Relaxed structures: P63/mcm Hf5Ge3(0001) on Fm-3m CaF2(111)

1 cell of Hf5Ge3(0001) on 4 of CaF2(111), with [2-1-10] along [10-1]; the film is strained by −3.2% and −3.2% in the plane and +1.5% along its normal. The learned potential PET-MAD placed the film on the substrate, for up to three pairs of terminations. DFT then relaxed up to 6 Å on each side of the interface, with the rest of the substrate held and the rest of the film rigid, and the same atoms of each slab alone.

The interface (24 Ca, 48 F, 15 Ge and 25 Hf atoms), relaxed in r2SCAN+rVV10:
112
Lattice="7.6747 0 0 -3.8374 6.6465 0 0 0 46.08" pbc="T T F"
F 0.004 0.002 6.831
F 3.842 0.002 6.831
F -1.914 3.325 6.831
F 1.923 3.325 6.831
Ca 1.921 1.106 7.64
Ca 5.758 1.106 7.64
Ca 0.002 4.429 7.64
Ca 3.839 4.429 7.64
F 0.004 2.216 8.43
F 3.842 2.216 8.43
F -1.914 5.539 8.43
F 1.923 5.539 8.43
F 1.919 1.107 9.972
F 5.756 1.107 9.972
F 0 4.431 9.972
F 3.838 4.431 9.972
Ca -0.004 2.215 10.756
Ca 3.834 2.215 10.756
Ca -1.922 5.538 10.756
Ca 1.915 5.538 10.756
F 1.919 3.322 11.545
F 5.756 3.322 11.545
F 0 6.645 11.545
F 3.838 6.645 11.545
F 0 2.216 13.116
F 3.837 2.216 13.116
F -1.919 5.539 13.116
F 1.919 5.539 13.116
Ca 0 0 13.899
Ca 3.837 0 13.899
Ca -1.919 3.323 13.899
Ca 1.919 3.323 13.899
F 1.919 1.108 14.683
F 5.756 1.108 14.683
F 0 4.431 14.683
F 3.837 4.431 14.683
F 0 0 16.249
F 3.837 0 16.249
F -1.919 3.323 16.249
F 1.919 3.323 16.249
Ca 1.919 1.108 17.032
Ca 5.756 1.108 17.032
Ca 0 4.431 17.032
Ca 3.837 4.431 17.032
F 0 2.216 17.816
F 3.837 2.216 17.816
F -1.919 5.539 17.816
F 1.919 5.539 17.816
F 1.865 1.119 19.368
F 5.82 1.104 19.352
F -0.017 4.392 19.383
F 3.844 4.458 19.39
Ca 3.816 2.206 20.132
Ca 1.909 5.572 20.135
Ca -0.006 2.209 20.176
Ca -1.897 5.536 20.161
F 3.849 0.054 20.758
F 1.902 3.354 20.936
F 5.703 3.191 20.981
F 0.062 0.029 21.102
F -1.417 5.282 22.346
F 1.786 5.707 22.418
F 3.679 2.071 22.505
F 0.025 2.281 22.714
Ca 2.012 3.396 23.2
Ca 5.7 3.4 23.29
Ca 7.359 0.096 23.42
Ca -0.044 6.631 23.378
F 3.858 4.559 23.507
F 1.7 0.105 24.321
F 5.449 1.377 24.261
F 0.649 4.629 24.392
Ge 2.397 2.481 26.318
Hf 4.856 1.45 26.417
Hf -1.867 6.528 26.411
Ge -1.532 3.889 26.497
Hf 0.884 4.92 26.476
Ge 3.045 6.453 26.551
Hf 0.088 2.088 27.661
Hf 3.818 4.224 27.686
Hf 2.91 1.488 29.211
Ge 5.385 2.452 29.169
Ge 1.528 3.881 29.222
Ge -2.997 6.481 29.16
Hf -0.937 4.828 29.271
Hf 1.942 6.492 29.28
Hf 0.026 2.042 30.582
Hf 3.875 4.267 30.588
Hf 4.825 1.489 32.015
Ge 2.363 2.433 32.014
Ge -1.469 3.866 32.017
Hf 0.994 4.817 32.017
Hf -1.882 6.473 32.016
Ge 3.041 6.48 32.013
Hf 0.034 2.044 33.413
Hf 3.87 4.262 33.411
Hf 2.911 1.488 34.837
Ge 5.38 2.445 34.802
Ge 1.545 3.858 34.802
Hf -0.927 4.81 34.842
Ge -2.987 6.474 34.803
Hf 1.948 6.475 34.845
Hf 0.033 2.043 36.267
Hf 3.869 4.261 36.268
Hf 4.811 1.456 37.437
Hf 0.972 4.848 37.438
Hf -1.846 6.476 37.434
Ge 2.347 2.468 37.793
Ge -1.495 3.836 37.797
Ge 3.084 6.478 37.803
Hf 0.034 2.053 39.075
Hf 3.864 4.259 39.075

The strained slab of P63/mcm Hf5Ge3(0001) alone (15 Ge and 25 Hf atoms), relaxed in r2SCAN+rVV10:
40
Lattice="7.6747 0 0 -3.8374 6.6465 0 0 0 25.92" pbc="T T F"
Ge 2.358 2.587 6.526
Ge -1.478 4.031 6.536
Ge 3.027 6.631 6.521
Hf 4.805 1.622 6.808
Hf 0.968 4.997 6.815
Hf -1.862 6.633 6.818
Hf 0.024 2.196 7.846
Hf 3.857 4.419 7.847
Ge 5.371 2.604 9.404
Ge 1.533 4.012 9.408
Ge -3.002 6.63 9.41
Hf 2.9 1.646 9.467
Hf -0.937 4.969 9.472
Hf 1.939 6.631 9.464
Hf 0.02 2.2 10.806
Hf 3.859 4.414 10.808
Hf 4.812 1.643 12.23
Ge 2.35 2.587 12.229
Ge -1.482 4.02 12.232
Hf 0.981 4.971 12.232
Hf -1.895 6.627 12.231
Ge 3.028 6.634 12.228
Hf 0.021 2.198 13.627
Hf 3.857 4.416 13.626
Ge 5.367 2.599 15.017
Ge 1.532 4.012 15.017
Ge -3 6.628 15.018
Hf 2.898 1.643 15.051
Hf -0.94 4.964 15.057
Hf 1.935 6.629 15.06
Hf 0.02 2.197 16.482
Hf 3.856 4.415 16.482
Hf -1.859 6.63 17.649
Hf 4.798 1.61 17.652
Hf 0.96 5.002 17.653
Ge 2.334 2.622 18.008
Ge -1.508 3.99 18.012
Ge 3.071 6.632 18.018
Hf 0.021 2.207 19.29
Hf 3.851 4.413 19.29

The strained slab of P63/mcm Hf5Ge3(0001) alone (15 Ge and 25 Hf atoms), relaxed in r2SCAN+rVV10:
40
Lattice="7.6747 0 0 -3.8374 6.6465 0 0 0 25.92" pbc="T T F"
Hf 1.944 1.11 6.62
Hf 1.946 5.554 6.62
Ge 4.255 0.688 7.869
Ge 1.171 3.334 7.863
Ge -3.42 5.981 7.878
Hf -0.963 1.73 8.282
Hf 3.936 3.335 8.291
Hf -0.966 4.934 8.279
Hf 1.947 1.12 9.44
Hf 1.944 5.548 9.439
Ge -0.38 0.718 10.885
Hf 4.831 1.686 10.95
Hf 0.015 3.335 10.946
Ge 2.762 3.335 10.888
Hf -2.846 4.988 10.948
Ge -0.382 5.951 10.886
Hf 1.946 1.121 12.296
Hf 1.946 5.552 12.294
Ge 4.281 0.727 13.693
Hf -0.931 1.677 13.693
Ge 1.117 3.34 13.689
Hf 3.868 3.333 13.692
Hf -0.937 4.996 13.691
Ge -3.399 5.941 13.69
Hf 1.945 1.121 15.105
Hf 1.947 5.55 15.106
Ge -0.372 0.705 16.523
Hf 4.831 1.681 16.471
Hf 0.008 3.334 16.476
Ge 2.75 3.334 16.519
Hf -2.844 4.983 16.465
Ge -0.375 5.962 16.52
Hf 1.946 1.121 18.029
Hf 1.947 5.549 18.029
Hf -0.959 1.728 19.169
Hf 3.942 3.335 19.153
Hf -0.957 4.941 19.167
Ge 4.272 0.714 19.282
Ge 1.142 3.334 19.285
Ge -3.399 5.955 19.277

The interface (24 Ca, 48 F, 15 Ge and 25 Hf atoms), relaxed in r2SCAN+rVV10:
112
Lattice="7.6747 0 0 -3.8374 6.6465 0 0 0 48" pbc="T T F"
F 0.004 0.002 7.411
F 3.842 0.002 7.411
F -1.914 3.325 7.411
F 1.923 3.325 7.411
Ca 1.921 1.106 8.22
Ca 5.758 1.106 8.22
Ca 0.002 4.429 8.22
Ca 3.839 4.429 8.22
F 0.004 2.216 9.011
F 3.842 2.216 9.011
F -1.914 5.539 9.011
F 1.923 5.539 9.011
F 1.919 1.107 10.553
F 5.756 1.107 10.553
F 0 4.431 10.553
F 3.838 4.431 10.553
Ca -0.004 2.215 11.337
Ca 3.834 2.215 11.337
Ca -1.922 5.538 11.337
Ca 1.915 5.538 11.337
F 1.919 3.322 12.125
F 5.756 3.322 12.125
F 0 6.645 12.125
F 3.838 6.645 12.125
F 0 2.216 13.697
F 3.837 2.216 13.697
F -1.919 5.539 13.697
F 1.919 5.539 13.697
Ca 0 0 14.48
Ca 3.837 0 14.48
Ca -1.919 3.323 14.48
Ca 1.919 3.323 14.48
F 1.919 1.108 15.263
F 5.756 1.108 15.263
F 0 4.431 15.263
F 3.837 4.431 15.263
F 0 0 16.83
F 3.837 0 16.83
F -1.919 3.323 16.83
F 1.919 3.323 16.83
Ca 1.919 1.108 17.613
Ca 5.756 1.108 17.613
Ca 0 4.431 17.613
Ca 3.837 4.431 17.613
F 0 2.216 18.396
F 3.837 2.216 18.396
F -1.919 5.539 18.396
F 1.919 5.539 18.396
F 0 4.431 19.933
F 1.963 1.133 19.968
F 5.712 1.134 19.969
F 3.837 4.38 19.968
Ca 3.838 2.215 20.71
Ca 0.004 2.186 20.752
Ca -1.946 5.551 20.752
Ca 1.943 5.557 20.752
F 0 0 21.333
F -1.823 3.373 21.567
F 1.828 3.381 21.567
F -0.004 6.539 21.567
F 3.839 2.216 22.908
F 0.007 1.957 23.294
F -2.146 5.664 23.295
F 2.14 5.672 23.293
Ca -1.86 3.313 23.826
Ca 1.9 3.378 23.826
Ca -0.038 6.601 23.827
F 0.001 4.431 24.295
Ca 7.673 0 24.499
F 5.283 1.314 24.863
F 2.338 1.418 24.866
F 3.898 3.913 24.866
Hf 3.839 2.213 26.434
Ge -1.488 2.687 27.678
Ge 2.258 4.011 27.679
Ge -0.762 6.591 27.676
Hf 5.829 0.027 28.08
Hf 0.949 1.583 28.082
Hf 4.74 5.032 28.081
Hf 0.002 4.431 29.118
Hf 3.84 2.212 29.281
Hf 1.926 0.01 30.729
Hf 6.711 1.655 30.737
Ge 1.496 2.626 30.67
Ge -2.305 4.041 30.668
Hf 2.893 4.981 30.735
Ge 0.822 6.625 30.671
Hf 3.844 2.217 32.081
Hf 0.003 4.431 32.083
Ge 3.012 0.004 33.501
Hf 0.958 1.66 33.503
Ge -1.504 2.605 33.502
Ge 2.339 4.037 33.505
Hf -2.873 4.988 33.505
Hf 1.926 6.644 33.504
Hf 3.841 2.216 34.901
Hf 0.003 4.433 34.899
Hf 1.894 0.013 36.272
Hf 6.706 1.658 36.288
Ge 1.5 2.645 36.34
Ge -2.295 4.03 36.345
Hf 2.896 4.993 36.28
Ge 0.799 6.624 36.338
Hf 3.833 2.208 37.724
Hf 0.007 4.443 37.889
Hf 5.845 0.021 38.906
Hf 0.963 1.574 38.914
Hf 4.744 5.03 38.921
Ge -1.481 2.678 39.353
Ge 2.252 4.009 39.4
Ge -0.749 6.573 39.433
Hf 3.845 2.216 40.529

The strained slab of P63/mcm Hf5Ge3(0001) alone (15 Ge and 25 Hf atoms), relaxed in r2SCAN+rVV10:
40
Lattice="7.6747 0 0 -3.8374 6.6465 0 0 0 28" pbc="T T F"
Hf 3.863 2.239 7.006
Ge -0.753 6.616 8.093
Ge -1.481 2.66 8.182
Ge 2.307 4.015 8.198
Hf 5.85 0.015 8.602
Hf 0.965 1.602 8.589
Hf -2.897 5.042 8.601
Hf 0.004 4.457 9.598
Hf 3.851 2.192 9.783
Hf 1.919 0.008 11.235
Hf -0.956 1.656 11.229
Ge 1.501 2.63 11.169
Ge -2.296 4.036 11.171
Hf 2.894 4.971 11.227
Ge 0.828 6.619 11.184
Hf 3.849 2.214 12.587
Hf 0.008 4.427 12.585
Ge 3.018 0.001 14.004
Hf 0.965 1.657 14.006
Ge -1.497 2.601 14.005
Ge 2.345 4.034 14.008
Hf -2.867 4.984 14.008
Hf 1.932 6.64 14.007
Hf 3.848 2.212 15.404
Hf 0.009 4.429 15.402
Hf 1.9 0.009 16.776
Hf 6.713 1.654 16.791
Ge 1.506 2.641 16.843
Ge -2.289 4.026 16.848
Hf 2.902 4.989 16.783
Ge 0.805 6.621 16.841
Hf 3.84 2.204 18.227
Hf 0.013 4.44 18.392
Hf 5.851 0.017 19.409
Hf 0.969 1.57 19.417
Hf 4.75 5.027 19.424
Ge -1.474 2.675 19.856
Ge 2.258 4.005 19.903
Ge -0.743 6.569 19.936
Hf 3.852 2.212 21.032
